Relaxed structures: I4/mmm K2MgH4(001) on P-4m2 InGaAs2(100) [zincblende (110)]

3 cells of K2MgH4(001) on 2 of InGaAs2(100), with [010] along [010]; the film is strained by +3.6% and −0.8% in the plane and −0.4% along its normal. The learned potential PET-MAD placed the film on the substrate, for up to three pairs of terminations. DFT then relaxed up to 6 Å on each side of the interface, with the rest of the substrate held and the rest of the film rigid, and the same atoms of each slab alone.

The strained slab of I4/mmm K2MgH4(001) alone (36 H, 18 K and 9 Mg atoms), relaxed in r2SCAN+rVV10:
63
Lattice="4.1287 0 0 0 11.8581 0 0 0 30.72" pbc="T T F"
H 4.123 1.588 6.734
H 4.123 5.541 6.737
H 4.121 9.493 6.731
K 2.063 3.566 6.788
K 2.062 7.513 6.781
K 2.062 11.477 6.784
H 2.06 1.593 8.715
Mg 4.127 1.593 8.704
H 4.128 3.568 8.724
H 2.061 5.547 8.717
Mg 4.128 5.546 8.706
H 4.127 7.52 8.722
H 2.06 9.497 8.712
Mg 4.127 9.496 8.699
H 4.127 11.474 8.723
K 2.061 3.568 10.615
K 2.061 7.527 10.612
K 2.061 11.472 10.61
H 4.127 1.591 10.686
H 4.127 5.545 10.688
H 4.126 9.496 10.684
K 0.001 1.59 13.417
H 2.066 3.566 13.365
K 0.001 5.543 13.417
H 2.066 7.519 13.365
K 0.001 9.495 13.417
H 2.066 11.472 13.365
H 2.066 1.59 15.357
H 0.001 3.566 15.357
Mg 2.065 3.566 15.357
H 2.066 5.543 15.357
H 0.001 7.518 15.357
Mg 2.065 7.519 15.357
H 2.066 9.495 15.357
H 0.001 11.471 15.357
Mg 2.065 11.472 15.357
K 0.001 1.59 17.297
H 2.066 3.566 17.348
K 0.001 5.543 17.297
H 2.066 7.519 17.348
K 0.001 9.495 17.297
H 2.066 11.472 17.348
H 4.127 1.589 20.032
H 4.127 5.542 20.032
H 4.127 9.494 20.032
K 2.06 3.564 20.105
K 2.06 7.516 20.105
K 2.06 11.469 20.105
H 2.062 1.59 22.007
Mg 4.127 1.587 22.017
H 0.003 3.565 21.997
H 2.062 5.543 22.007
Mg 4.127 5.54 22.017
H 0.003 7.518 21.997
H 2.062 9.496 22.007
Mg 4.127 9.493 22.017
H 0.003 11.47 21.997
K 2.062 3.561 23.938
K 2.062 7.513 23.938
K 2.062 11.466 23.938
H 4.122 1.585 23.989
H 4.122 5.537 23.989
H 4.122 9.49 23.989

The interface (24 As, 12 Ga, 36 H, 12 In, 18 K and 9 Mg atoms), relaxed in r2SCAN+rVV10:
111
Lattice="4.1287 0 0 0 11.8581 0 0 0 57.6" pbc="T T F"
As 2.058 4.101 6.974
As 2.058 10.031 6.974
In 4.123 5.509 7.613
In 4.123 11.438 7.613
As 0 1.605 9.221
Ga 2.066 2.978 9.175
As 0 7.534 9.221
Ga 2.066 8.907 9.175
As 2.065 4.307 11.29
In 0.001 5.923 11.313
As 2.065 10.236 11.29
In 0.001 11.852 11.313
As 0 1.602 13.362
Ga 2.064 2.965 13.362
As 0 7.531 13.362
Ga 2.064 8.893 13.362
In 0 0 15.427
As 2.064 4.327 15.427
In 0 5.929 15.427
As 2.064 10.256 15.427
As 0 1.602 17.491
Ga 2.064 2.965 17.491
As 0 7.531 17.491
Ga 2.064 8.893 17.491
In 0 0 19.555
As 2.064 4.327 19.555
In 0 5.929 19.555
As 2.064 10.256 19.555
As 0 1.602 21.62
Ga 2.064 2.965 21.62
As 0 7.531 21.62
Ga 2.064 8.893 21.62
In 0 0 23.684
As 2.064 4.327 23.684
In 0 5.929 23.684
As 2.064 10.256 23.684
Ga 2.061 2.95 25.723
Ga 2.061 8.876 25.723
As 4.125 1.574 25.79
As 4.125 7.495 25.795
As 2.059 4.333 27.779
As 2.059 10.29 27.767
In 4.123 0.036 27.948
In 4.123 5.943 27.95
Ga 2.057 2.548 29.443
Ga 2.058 8.521 29.439
As 4.122 7.416 30.149
As 4.122 1.443 30.207
H 2.04 4.807 33.335
H 2.041 8.854 33.259
K 4.105 10.846 33.3
H 2.041 0.933 33.363
K 4.105 2.871 33.409
K 4.104 6.804 33.404
Mg 2.041 0.905 35.329
H 4.105 0.905 35.337
Mg 2.04 4.851 35.324
H 4.104 4.857 35.332
H 2.04 6.844 35.285
Mg 2.04 8.832 35.279
H 4.104 8.823 35.28
H 2.04 10.791 35.303
H 2.04 2.882 35.356
K 4.103 6.851 37.237
K 4.105 10.782 37.239
H 2.04 0.893 37.319
K 4.104 2.882 37.26
H 2.039 4.881 37.311
H 2.039 8.813 37.281
H 4.102 2.886 40.014
H 4.102 6.839 40.014
H 4.102 10.792 40.014
K 2.038 0.91 40.066
K 2.038 4.863 40.066
K 2.038 8.816 40.066
H 4.103 0.91 42.007
H 2.037 2.886 42.006
Mg 4.102 2.886 42.006
H 4.103 4.863 42.007
H 2.037 6.839 42.006
Mg 4.102 6.839 42.006
H 4.103 8.815 42.007
H 2.037 10.791 42.006
Mg 4.102 10.792 42.006
K 2.038 0.91 43.946
K 2.038 4.863 43.946
K 2.038 8.816 43.946
H 4.103 2.887 43.998
H 4.103 6.839 43.998
H 4.103 10.792 43.998
H 2.034 0.909 46.682
H 2.034 4.862 46.682
H 2.034 8.815 46.682
K 4.097 2.884 46.755
K 4.097 6.837 46.755
K 4.097 10.789 46.755
H 2.04 2.885 48.647
H 2.04 6.838 48.647
H 2.04 10.79 48.647
Mg 2.035 0.907 48.666
H 4.099 0.911 48.656
Mg 2.035 4.86 48.666
H 4.099 4.863 48.656
Mg 2.035 8.813 48.666
H 4.099 8.816 48.656
H 2.03 0.905 50.638
K 4.099 2.881 50.587
H 2.03 4.857 50.638
K 4.099 6.834 50.587
H 2.03 8.81 50.638
K 4.099 10.786 50.587
